Relaxed structures from a DFT study of these cases:
- bis(ethylcyclopentadienyl)ruthenium adsorbed on a full inhibitor layer of methanesulfonic acid (bound by MeSO3H → CH3SO3* + ½ H2; 5.4 per nm²) on bare Cu(111)
- the reaction [CH3O3S]* + Ru(EtCp)2 → EtCp* + [CH3O3S]Ru(EtCp) (Ru(EtCp)2 = bis(ethylcyclopentadienyl)ruthenium) at a full inhibitor layer of methanesulfonic acid (bound by MeSO3H → CH3SO3* + ½ H2; 5.4 per nm²) on bare Cu(111)
- bis(ethylcyclopentadienyl)ruthenium adsorbed on a full inhibitor layer of methanesulfonic acid (bound by MeSO3H → CH3SO3* + ½ H2; 5.4 per nm²), less one molecule per cell, on bare Cu(111)
- the reaction Ru(EtCp)2 → C14H17Ru* + H* (by C-H scission; Ru(EtCp)2 = bis(ethylcyclopentadienyl)ruthenium) at a full inhibitor layer of methanesulfonic acid (bound by MeSO3H → CH3SO3* + ½ H2; 5.4 per nm²), less one molecule per cell, on bare Cu(111)
- the reaction Ru(EtCp)2 → Ru(EtCp)* + EtCp* (Ru(EtCp)2 = bis(ethylcyclopentadienyl)ruthenium) at a full inhibitor layer of methanesulfonic acid (bound by MeSO3H → CH3SO3* + ½ H2; 5.4 per nm²), less one molecule per cell, on bare Cu(111)

They can include metastable forms and reference structures, such as a clean host or a free molecule. Learned potentials proposed many of the starting structures, and made any amorphous part.

A slab (C21Cu108H39O21RuS7), relaxed in r2SCAN+rVV10 with the first 54 atoms held:
197
Lattice="13.0813 0 0 -6.5407 11.3288 0 0 0 30" pbc="T T F"
Cu 2.907 0 6
Cu 7.267 0 6
Cu 11.628 0 6
Cu 0.727 1.259 6
Cu 5.087 1.259 6
Cu 9.448 1.259 6
Cu -1.454 2.518 6
Cu 2.907 2.518 6
Cu 7.267 2.518 6
Cu 0.727 3.776 6
Cu 5.087 3.776 6
Cu 9.448 3.776 6
Cu -1.454 5.035 6
Cu 2.907 5.035 6
Cu 7.267 5.035 6
Cu -3.634 6.294 6
Cu 0.727 6.294 6
Cu 5.087 6.294 6
Cu -1.454 7.553 6
Cu 2.907 7.553 6
Cu 7.267 7.553 6
Cu -3.634 8.811 6
Cu 0.727 8.811 6
Cu 5.087 8.811 6
Cu -5.814 10.07 6
Cu -1.453 10.07 6
Cu 2.907 10.07 6
Cu 1.454 0 8.056
Cu 5.814 0 8.056
Cu 10.174 0 8.056
Cu -0.727 1.259 8.056
Cu 3.634 1.259 8.056
Cu 7.994 1.259 8.056
Cu 1.454 2.518 8.056
Cu 5.814 2.518 8.056
Cu 10.174 2.518 8.056
Cu -0.727 3.776 8.056
Cu 3.634 3.776 8.056
Cu 7.994 3.776 8.056
Cu -2.907 5.035 8.056
Cu 1.454 5.035 8.056
Cu 5.814 5.035 8.056
Cu -0.727 6.294 8.056
Cu 3.634 6.294 8.056
Cu 7.994 6.294 8.056
Cu -2.907 7.553 8.056
Cu 1.454 7.553 8.056
Cu 5.814 7.553 8.056
Cu -5.087 8.811 8.056
Cu -0.727 8.811 8.056
Cu 3.634 8.811 8.056
Cu -2.907 10.07 8.056
Cu 1.454 10.07 8.056
Cu 5.814 10.07 8.056
Cu 13.055 0.001 10.092
Cu 6.529 1.24 10.131
Cu 2.2 1.252 10.091
Cu 0.01 2.5 10.122
Cu 4.366 2.508 10.126
Cu 8.695 2.492 10.063
Cu 10.906 3.749 10.107
Cu 2.183 3.767 10.101
Cu 6.546 3.762 10.141
Cu -0.01 4.999 10.133
Cu 4.356 5.013 10.127
Cu 8.707 5.008 10.086
Cu -2.165 6.267 10.099
Cu 2.174 6.27 10.127
Cu 6.532 6.288 10.123
Cu -0.009 7.52 10.094
Cu 4.335 7.529 10.084
Cu 8.698 7.555 10.108
Cu -2.199 8.775 10.103
Cu 2.185 8.802 10.093
Cu 6.528 8.79 10.077
Cu -4.363 10.06 10.087
Cu 0.007 10.064 10.077
Cu 4.328 10.076 10.106
Cu -2.177 11.312 10.068
Cu 8.705 0 10.177
Cu 10.872 1.241 10.157
Cu 9.442 6.292 12.04
Cu 0.706 8.788 12.045
Cu 5.068 8.797 12.038
Cu -1.447 10.035 12.041
Cu 7.248 10.051 12.046
Cu 0.813 1.2 12.09
Cu 5.045 1.23 12.131
Cu 2.922 2.501 12.142
Cu 9.416 3.762 12.09
Cu 7.316 5.057 12.139
Cu 0.706 6.268 12.117
Cu 5.054 6.308 12.104
Cu -1.484 7.563 12.147
Cu 2.883 7.553 12.123
Cu -3.614 11.283 12.087
Cu -1.347 2.471 12.192
Cu 7.265 2.452 12.186
Cu 5.114 3.729 12.157
Cu 0.742 3.751 12.159
Cu -1.518 4.98 12.166
Cu 2.912 5.014 12.167
Cu 7.255 7.575 12.183
Cu -3.639 8.807 12.158
Cu 2.882 10.082 12.188
Cu 0.69 11.289 12.208
Cu 5.064 11.269 12.158
Cu 9.361 1.297 12.302
H 10.288 2.576 12.83
O 2.245 3.725 13.797
O 4.406 0.464 13.993
O 1.06 0.861 14.135
C 8.339 2.437 14.061
H 8.741 3.455 14.146
O 0.544 6.067 14.102
O 5.021 6.255 14.115
O 2.691 7.611 14.067
O -3.833 9.256 14.132
O 0.07 10.792 14.116
O 5.26 3.832 14.228
O 7.241 5.24 14.215
O -1.384 7.55 14.214
O 7.076 8.167 14.168
O 2.816 10.028 14.182
O 5.417 11.108 14.192
O -0.963 2.211 14.278
H 7.267 2.52 14.296
O -1.705 5.138 14.285
S -0.327 0.941 14.65
S 5.826 5.137 14.623
S -0.808 6.252 14.644
S 5.528 0.088 14.916
H 9.997 1.251 14.888
H -3.768 6.533 14.946
S -4.87 8.64 14.999
S 2.659 8.779 14.97
C 9.003 1.594 15.17
S 2.172 3.863 15.341
H 4.988 8.629 15.308
H 8.403 0.71 15.369
H -1.82 9.277 15.407
H 2.657 1.575 15.589
O 5.956 1.193 15.734
H 4.128 2.584 15.668
C -4.112 7.217 15.719
O 0.812 3.68 15.793
O 2.825 5.076 15.767
O 1.521 8.79 15.858
C 3.09 2.497 15.97
C 4.113 8.647 15.955
C -1.598 10.161 15.995
O -5.277 9.485 16.093
H -1.901 3.304 16.246
H -3.28 7.594 16.309
C -0.274 0.861 16.393
C 9.104 2.478 16.384
C 5.784 5.249 16.369
C -0.62 6.325 16.384
H 8.246 6.723 16.363
H 4.02 7.723 16.524
H -2.485 10.54 16.5
H 6.116 6.252 16.631
H 0.03 7.179 16.577
H 4.136 9.514 16.61
H 11.782 0.971 16.75
H 0.322 1.708 16.728
H 4.748 5.095 16.666
H -0.145 5.391 16.679
H -0.781 9.971 16.692
H -6.378 11.229 16.657
C 10.228 3.289 16.756
H 6.458 4.495 16.768
H -1.603 6.435 16.834
H 2.994 2.558 17.055
H 7.059 2.342 17.264
C 8.034 2.801 17.283
H 1.627 10.403 17.687
C 9.852 4.108 17.864
H 4.415 10.72 18.118
C 8.492 3.81 18.191
H -2.595 4.811 18.382
Ru 9.66 2.02 18.474
C 1.541 10.496 18.773
C 10.535 0.051 18.86
H 7.919 4.255 18.992
H 0.79 8.47 18.994
H 0.574 10.968 18.973
H 2.537 8.611 19.18
C 9.168 0.058 19.284
C 1.585 9.101 19.398
H 12.31 1.255 19.511
C 11.258 1.032 19.603
C 9.061 1.045 20.317
C 10.343 1.65 20.508
H 1.472 9.148 20.483
H 8.154 1.299 20.844
H 10.577 2.433 21.212

A slab (C21Cu108H39O21RuS7), relaxed in r2SCAN+rVV10 with the first 54 atoms held:
197
Lattice="13.0813 0 0 -6.5407 11.3288 0 0 0 30" pbc="T T F"
Cu 2.907 0 6
Cu 7.267 0 6
Cu 11.628 0 6
Cu 0.727 1.259 6
Cu 5.087 1.259 6
Cu 9.448 1.259 6
Cu -1.454 2.518 6
Cu 2.907 2.518 6
Cu 7.267 2.518 6
Cu 0.727 3.776 6
Cu 5.087 3.776 6
Cu 9.448 3.776 6
Cu -1.454 5.035 6
Cu 2.907 5.035 6
Cu 7.267 5.035 6
Cu -3.634 6.294 6
Cu 0.727 6.294 6
Cu 5.087 6.294 6
Cu -1.454 7.553 6
Cu 2.907 7.553 6
Cu 7.267 7.553 6
Cu -3.634 8.811 6
Cu 0.727 8.811 6
Cu 5.087 8.811 6
Cu -5.814 10.07 6
Cu -1.453 10.07 6
Cu 2.907 10.07 6
Cu 1.454 0 8.056
Cu 5.814 0 8.056
Cu 10.174 0 8.056
Cu -0.727 1.259 8.056
Cu 3.634 1.259 8.056
Cu 7.994 1.259 8.056
Cu 1.454 2.518 8.056
Cu 5.814 2.518 8.056
Cu 10.174 2.518 8.056
Cu -0.727 3.776 8.056
Cu 3.634 3.776 8.056
Cu 7.994 3.776 8.056
Cu -2.907 5.035 8.056
Cu 1.454 5.035 8.056
Cu 5.814 5.035 8.056
Cu -0.727 6.294 8.056
Cu 3.634 6.294 8.056
Cu 7.994 6.294 8.056
Cu -2.907 7.553 8.056
Cu 1.454 7.553 8.056
Cu 5.814 7.553 8.056
Cu -5.087 8.811 8.056
Cu -0.727 8.811 8.056
Cu 3.634 8.811 8.056
Cu -2.907 10.07 8.056
Cu 1.454 10.07 8.056
Cu 5.814 10.07 8.056
Cu 8.706 0.007 10.14
Cu 2.186 1.243 10.109
Cu 6.53 1.246 10.109
Cu -0.013 2.495 10.133
Cu 4.352 2.512 10.107
Cu 8.719 2.513 10.104
Cu 10.904 3.741 10.109
Cu 2.171 3.761 10.1
Cu 6.542 3.763 10.134
Cu -0.01 4.997 10.112
Cu 4.348 5.01 10.12
Cu 8.695 5.008 10.077
Cu -2.169 6.283 10.079
Cu 2.171 6.275 10.137
Cu 6.53 6.286 10.125
Cu -0.017 7.519 10.104
Cu 4.326 7.526 10.095
Cu 8.701 7.541 10.126
Cu -2.196 8.78 10.129
Cu 2.184 8.799 10.093
Cu 6.529 8.789 10.071
Cu -4.358 10.061 10.094
Cu 0.013 10.057 10.077
Cu 4.335 10.079 10.087
Cu -2.179 11.298 10.075
Cu 6.518 11.325 10.09
Cu 10.867 1.247 10.165
Cu 5.056 8.795 12.03
Cu 7.248 10.048 12.042
Cu 0.797 1.19 12.114
Cu 5.06 1.259 12.086
Cu 2.913 2.498 12.133
Cu 0.725 3.718 12.148
Cu 5.101 3.725 12.15
Cu 9.448 3.757 12.147
Cu -1.462 4.989 12.144
Cu 7.286 5.055 12.138
Cu 0.708 6.264 12.118
Cu 5.023 6.313 12.101
Cu 9.449 6.283 12.076
Cu 0.723 8.766 12.057
Cu -1.424 10.017 12.072
Cu 2.889 10.087 12.117
Cu -3.594 11.281 12.12
Cu 5.062 11.273 12.136
Cu 7.279 2.472 12.159
Cu 11.643 2.474 12.191
Cu 2.895 5.009 12.166
Cu 2.864 7.544 12.189
Cu -1.475 7.558 12.183
Cu 7.242 7.566 12.174
Cu -3.646 8.794 12.16
Cu 0.695 11.31 12.159
Cu 9.375 1.317 12.288
H 10.131 5.051 12.985
O 2.209 3.704 13.793
O -0.092 5.536 13.862
O -0.325 10.555 13.903
O 4.15 0.492 13.983
C 8.604 2.431 13.972
H 7.535 2.689 14.115
H 9.122 3.396 14.128
O 4.947 6.217 14.103
O 2.171 7.819 14.127
O 6.99 8.192 14.147
O -3.907 9.244 14.117
O 2.706 10.186 14.078
O 0.894 1.041 14.163
O -1.217 2.278 14.224
O 5.235 3.8 14.233
O 7.191 5.237 14.216
O 5.317 11.168 14.166
O -1.37 7.546 14.251
S -0.508 1.048 14.635
S 5.778 5.115 14.622
S 5.311 0.025 14.799
S -0.978 6.244 14.856
H 4.824 8.458 14.877
S -4.988 8.716 14.993
S 2.526 9.008 14.958
H 9.943 1.091 15.073
H 9.085 6.573 15.138
C 8.97 1.553 15.198
H 8.249 0.749 15.298
S 2.113 3.863 15.329
O -2.081 5.421 15.272
O 5.972 1.103 15.477
H -2.113 9.31 15.478
H 2.593 1.596 15.673
H 4.08 2.591 15.68
O 2.741 5.103 15.721
C 4.104 8.672 15.662
O 0.757 3.667 15.784
C 8.786 7.341 15.844
C 3.047 2.526 16.005
H 0.944 7.002 15.967
O 1.602 9.249 16.037
O -5.423 9.662 15.988
C -1.794 10.205 16
H 4.416 9.557 16.212
C -0.014 6.603 16.276
H 3.981 7.809 16.315
C -0.496 0.958 16.379
C 8.963 2.413 16.43
C 5.719 5.251 16.366
H -3.43 7.7 16.398
H 11.042 3.24 16.488
H 8.041 6.955 16.535
H 0.027 0.037 16.626
H 5.996 6.276 16.609
H -0.933 10.003 16.635
H -2.612 10.664 16.554
H 11.549 0.948 16.723
H 0.015 1.846 16.744
H 4.691 5.056 16.662
H 6.43 4.543 16.784
H 0.105 5.666 16.812
C 10.064 3.181 16.935
H -0.57 7.338 16.856
H 2.964 2.639 17.087
H 6.854 2.265 17.151
C 7.833 2.699 17.269
H 0.629 10.726 17.841
H 3.412 10.332 17.853
C 9.621 3.933 18.06
C 8.24 3.635 18.273
Ru 9.36 1.799 18.501
H 10.222 4.615 18.641
C 3.284 11.004 18.687
H 1.326 8.599 18.902
C 0.714 10.677 18.929
H 11.897 0.409 19.136
H 7.615 4.044 19.053
H -0.413 8.827 19.116
H -0.093 11.287 19.345
C 2.027 11.275 19.316
C 10.841 0.423 19.357
C 0.57 9.224 19.382
C 8.824 0.858 20.39
C 10.22 1.158 20.411
H 0.687 9.133 20.464
H 8.078 1.254 21.063
H 10.721 1.807 21.112

A slab (C7Cu108H21O21S7), relaxed in r2SCAN+rVV10 with the first 54 atoms held:
164
Lattice="13.0813 0 0 -6.5407 11.3288 0 0 0 25" pbc="T T F"
Cu 2.907 0 6
Cu 7.267 0 6
Cu 11.628 0 6
Cu 0.727 1.259 6
Cu 5.087 1.259 6
Cu 9.448 1.259 6
Cu -1.454 2.518 6
Cu 2.907 2.518 6
Cu 7.267 2.518 6
Cu 0.727 3.776 6
Cu 5.087 3.776 6
Cu 9.448 3.776 6
Cu -1.454 5.035 6
Cu 2.907 5.035 6
Cu 7.267 5.035 6
Cu -3.634 6.294 6
Cu 0.727 6.294 6
Cu 5.087 6.294 6
Cu -1.454 7.553 6
Cu 2.907 7.553 6
Cu 7.267 7.553 6
Cu -3.634 8.811 6
Cu 0.727 8.811 6
Cu 5.087 8.811 6
Cu -5.814 10.07 6
Cu -1.453 10.07 6
Cu 2.907 10.07 6
Cu 1.454 0 8.056
Cu 5.814 0 8.056
Cu 10.174 0 8.056
Cu -0.727 1.259 8.056
Cu 3.634 1.259 8.056
Cu 7.994 1.259 8.056
Cu 1.454 2.518 8.056
Cu 5.814 2.518 8.056
Cu 10.174 2.518 8.056
Cu -0.727 3.776 8.056
Cu 3.634 3.776 8.056
Cu 7.994 3.776 8.056
Cu -2.907 5.035 8.056
Cu 1.454 5.035 8.056
Cu 5.814 5.035 8.056
Cu -0.727 6.294 8.056
Cu 3.634 6.294 8.056
Cu 7.994 6.294 8.056
Cu -2.907 7.553 8.056
Cu 1.454 7.553 8.056
Cu 5.814 7.553 8.056
Cu -5.087 8.811 8.056
Cu -0.727 8.811 8.056
Cu 3.634 8.811 8.056
Cu -2.907 10.07 8.056
Cu 1.454 10.07 8.056
Cu 5.814 10.07 8.056
Cu 6.515 1.235 10.103
Cu 10.906 1.243 10.105
Cu 2.163 1.251 10.106
Cu -0.013 2.495 10.135
Cu 4.348 2.508 10.106
Cu 8.71 2.506 10.067
Cu 2.171 3.763 10.098
Cu 6.529 3.779 10.101
Cu 10.904 3.761 10.098
Cu 0 5 10.097
Cu 4.347 5.022 10.138
Cu 8.71 5.031 10.09
Cu -2.177 6.285 10.095
Cu 2.167 6.27 10.136
Cu 6.528 6.276 10.139
Cu -0.005 7.526 10.094
Cu 4.338 7.509 10.116
Cu 8.717 7.549 10.126
Cu -2.2 8.809 10.112
Cu 2.19 8.797 10.106
Cu 6.528 8.791 10.076
Cu -4.382 10.046 10.109
Cu 0.008 10.039 10.093
Cu 4.337 10.071 10.101
Cu -2.184 11.309 10.079
Cu 2.162 11.304 10.108
Cu 6.528 11.307 10.128
Cu 5.041 8.78 12.041
Cu 7.273 0.003 12.135
Cu 5.042 1.272 12.116
Cu 9.41 1.273 12.076
Cu 2.891 2.491 12.126
Cu 7.28 2.489 12.082
Cu 0.717 3.715 12.143
Cu 5.097 3.75 12.117
Cu 9.435 3.752 12.079
Cu -1.482 4.99 12.103
Cu 0.699 6.236 12.122
Cu -3.618 6.278 12.119
Cu 7.264 7.538 12.131
Cu -1.469 7.592 12.098
Cu 0.745 8.75 12.092
Cu 7.23 10.032 12.127
Cu -1.436 10.064 12.092
Cu -3.639 11.297 12.076
Cu 5.042 11.284 12.147
Cu 0.753 1.202 12.16
Cu 11.575 2.513 12.159
Cu 2.901 5.017 12.173
Cu 7.338 5.02 12.155
Cu 5.082 6.302 12.21
Cu 2.902 7.512 12.177
Cu -3.627 8.808 12.189
Cu 2.891 10.081 12.168
O 2.154 3.792 13.788
O -0.243 10.551 13.828
O -0.448 5.507 13.85
O 1.943 7.85 13.986
O 6.989 8.974 13.957
O 4.546 0.856 14.088
O 5.18 3.738 14.138
O -1.203 7.789 14.117
O 0.633 1.268 14.204
O 11.557 2.425 14.211
O 7.383 4.789 14.244
O -3.687 9.109 14.235
O 2.588 10.185 14.169
O 5.106 11.313 14.193
O 5.377 6.168 14.326
S 12.304 1.226 14.642
S 5.971 4.865 14.666
S -1.307 6.425 14.682
S 5.71 0.238 14.779
O -2.664 5.93 14.792
H 4.645 8.464 14.842
S 2.338 8.948 14.941
S -4.98 9.113 14.957
O 6.674 1.181 15.275
S 2.089 3.96 15.325
H 8.195 6.774 15.253
H 3.978 2.581 15.638
C 3.889 8.468 15.625
H 2.446 1.659 15.652
O 2.806 5.158 15.705
H -2.155 9.878 15.677
O 0.731 3.846 15.795
C 8.036 7.631 15.903
O -5.138 10.218 15.864
C 2.95 2.565 15.983
H 3.765 7.471 16.045
O 1.402 9.096 16.022
H 0.47 6.79 16.146
C -1.474 10.611 16.104
C -0.571 6.503 16.271
C 12.278 1.198 16.393
C 5.945 4.663 16.41
H 7.055 7.61 16.375
H 4.137 9.208 16.385
H 6.31 3.656 16.607
H -0.618 10.138 16.58
H 12.85 0.325 16.702
H 11.233 1.126 16.691
H -0.349 2.126 16.732
H 4.912 4.793 16.727
H -0.653 5.519 16.721
H -4.257 7.685 16.651
H -1.114 7.264 16.83
H -1.995 11.29 16.777
H 6.602 5.404 16.857
H 2.884 2.673 17.066

A slab (C21Cu108H39O21RuS7), relaxed in r2SCAN+rVV10 with the first 54 atoms held:
197
Lattice="13.0813 0 0 -6.5407 11.3288 0 0 0 30" pbc="T T F"
Cu 2.907 0 6
Cu 7.267 0 6
Cu 11.628 0 6
Cu 0.727 1.259 6
Cu 5.087 1.259 6
Cu 9.448 1.259 6
Cu -1.454 2.518 6
Cu 2.907 2.518 6
Cu 7.267 2.518 6
Cu 0.727 3.776 6
Cu 5.087 3.776 6
Cu 9.448 3.776 6
Cu -1.454 5.035 6
Cu 2.907 5.035 6
Cu 7.267 5.035 6
Cu -3.634 6.294 6
Cu 0.727 6.294 6
Cu 5.087 6.294 6
Cu -1.454 7.553 6
Cu 2.907 7.553 6
Cu 7.267 7.553 6
Cu -3.634 8.811 6
Cu 0.727 8.811 6
Cu 5.087 8.811 6
Cu -5.814 10.07 6
Cu -1.453 10.07 6
Cu 2.907 10.07 6
Cu 1.454 0 8.056
Cu 5.814 0 8.056
Cu 10.174 0 8.056
Cu -0.727 1.259 8.056
Cu 3.634 1.259 8.056
Cu 7.994 1.259 8.056
Cu 1.454 2.518 8.056
Cu 5.814 2.518 8.056
Cu 10.174 2.518 8.056
Cu -0.727 3.776 8.056
Cu 3.634 3.776 8.056
Cu 7.994 3.776 8.056
Cu -2.907 5.035 8.056
Cu 1.454 5.035 8.056
Cu 5.814 5.035 8.056
Cu -0.727 6.294 8.056
Cu 3.634 6.294 8.056
Cu 7.994 6.294 8.056
Cu -2.907 7.553 8.056
Cu 1.454 7.553 8.056
Cu 5.814 7.553 8.056
Cu -5.087 8.811 8.056
Cu -0.727 8.811 8.056
Cu 3.634 8.811 8.056
Cu -2.907 10.07 8.056
Cu 1.454 10.07 8.056
Cu 5.814 10.07 8.056
Cu 2.158 1.224 10.111
Cu 6.52 1.233 10.1
Cu 10.89 1.238 10.075
Cu 0.015 2.512 10.097
Cu 4.362 2.471 10.098
Cu 8.716 2.49 10.082
Cu 2.176 3.774 10.095
Cu 6.525 3.768 10.109
Cu 10.891 3.773 10.07
Cu -0.008 5.029 10.142
Cu 4.358 4.999 10.084
Cu 8.684 5.031 10.107
Cu -2.198 6.272 10.121
Cu 2.176 6.286 10.11
Cu 6.527 6.286 10.113
Cu -0.008 7.535 10.123
Cu 8.711 7.54 10.083
Cu 4.336 7.557 10.114
Cu -2.176 8.777 10.101
Cu 2.172 8.81 10.122
Cu 6.518 8.803 10.091
Cu -0.003 10.04 10.118
Cu 4.353 10.047 10.127
Cu -4.363 10.06 10.092
Cu -2.191 11.299 10.131
Cu 2.192 11.321 10.114
Cu 6.527 11.32 10.13
Cu 11.617 2.509 12.03
Cu 2.899 2.483 12.057
Cu 7.283 2.499 12.09
Cu 5.072 3.654 12.116
Cu 9.402 3.769 12.067
Cu -1.475 4.949 12.137
Cu 2.925 5.01 12.107
Cu 5.056 6.307 12.055
Cu 9.362 6.268 12.119
Cu 7.246 7.533 12.088
Cu -3.609 8.79 12.065
Cu -1.419 9.983 12.12
Cu 7.251 10.076 12.094
Cu 0.754 11.318 12.104
Cu 5.052 11.327 12.127
Cu 5.127 1.202 12.182
Cu 0.693 1.252 12.177
Cu 9.46 1.316 12.173
Cu 0.75 3.776 12.155
Cu 7.198 5.003 12.207
Cu 0.729 6.263 12.154
Cu -1.451 7.486 12.152
Cu 2.902 7.582 12.154
Cu 0.735 8.814 12.177
Cu 5.074 8.803 12.201
Cu 2.896 10.091 12.183
Cu -3.669 11.321 12.159
O 1.508 7.505 13.794
O 7.777 8.81 13.756
O 3.998 5.846 13.891
O 1.186 3.723 14.112
O -1.605 9.836 14.124
C 10.656 0.246 14.222
O 5.205 0.924 14.233
O 0.383 1.44 14.152
O 4.79 3.585 14.233
O -1.889 4.798 14.187
O 6.381 5.434 14.245
O 9.345 6.401 14.194
O -1.425 7.179 14.2
O -3.571 11.274 14.223
H 11.736 0.079 14.253
O 5.444 8.54 14.3
H 7.065 2.635 14.397
C 3.1 10.55 14.418
C 10.029 1.531 14.489
H 3.314 9.493 14.52
H 10.559 2.471 14.574
S 5.015 4.993 14.588
S -2.353 6.129 14.631
S -2.164 11.102 14.642
C 1.876 11.211 14.807
C 8.652 1.297 14.872
S 6.745 8.949 14.864
S 0.686 2.623 14.997
H 8.907 4.104 15.024
H 0.956 10.701 15.054
C 7.679 2.353 15.27
S 1.545 7.624 15.346
H 2.965 2.215 15.443
H 0.246 5.646 15.454
O 6.777 10.246 15.477
H 1.977 5.355 15.639
H 7.302 6.791 15.644
O -0.409 3.006 15.85
C 8.373 3.585 15.82
O 2.896 7.888 15.784
O 0.522 8.534 15.789
C 1.156 6.007 15.917
H 6.976 1.937 15.996
C 2.049 2.217 16.029
C 7.224 7.778 16.089
Ru 9.964 0.299 16.29
H 7.655 4.27 16.263
C 4.761 5.214 16.3
C -2.373 6.124 16.393
C -2.106 10.996 16.385
H 1.856 1.235 16.456
H 4.593 6.279 16.456
H 8.184 8.116 16.475
H 9.083 3.298 16.599
H 3.886 4.629 16.579
H -1.505 5.567 16.739
H 9.793 5.633 16.716
H -2.327 7.16 16.724
H -2.847 10.258 16.689
H -1.101 10.675 16.656
H 4.239 0.651 16.819
H 2.111 2.962 16.818
H 5.608 4.806 16.859
H 6.472 7.811 16.876
H 1.061 6.079 17.001
H 12.594 0.237 17.485
C 11.556 0.235 17.776
O 4.321 2.539 17.834
H 4.484 9.383 17.783
H 11.08 2.408 17.917
C 4.188 10.412 17.927
C 10.743 1.386 18.001
H 1.871 8.972 18.142
H 0.799 10.37 18.102
C 2.858 10.84 18.246
C 9.415 0.946 18.287
O 6.252 1.174 18.434
O 6.458 3.609 18.355
H 8.543 1.559 18.47
S 5.579 2.462 18.591
C 1.696 9.962 18.567
C 1.475 9.876 20.079
C 5.113 2.558 20.307
H 0.641 9.211 20.308
H 4.46 1.717 20.536
H 4.594 3.499 20.475
H 1.238 10.863 20.481
H 2.363 9.5 20.591
H 6.017 2.512 20.91
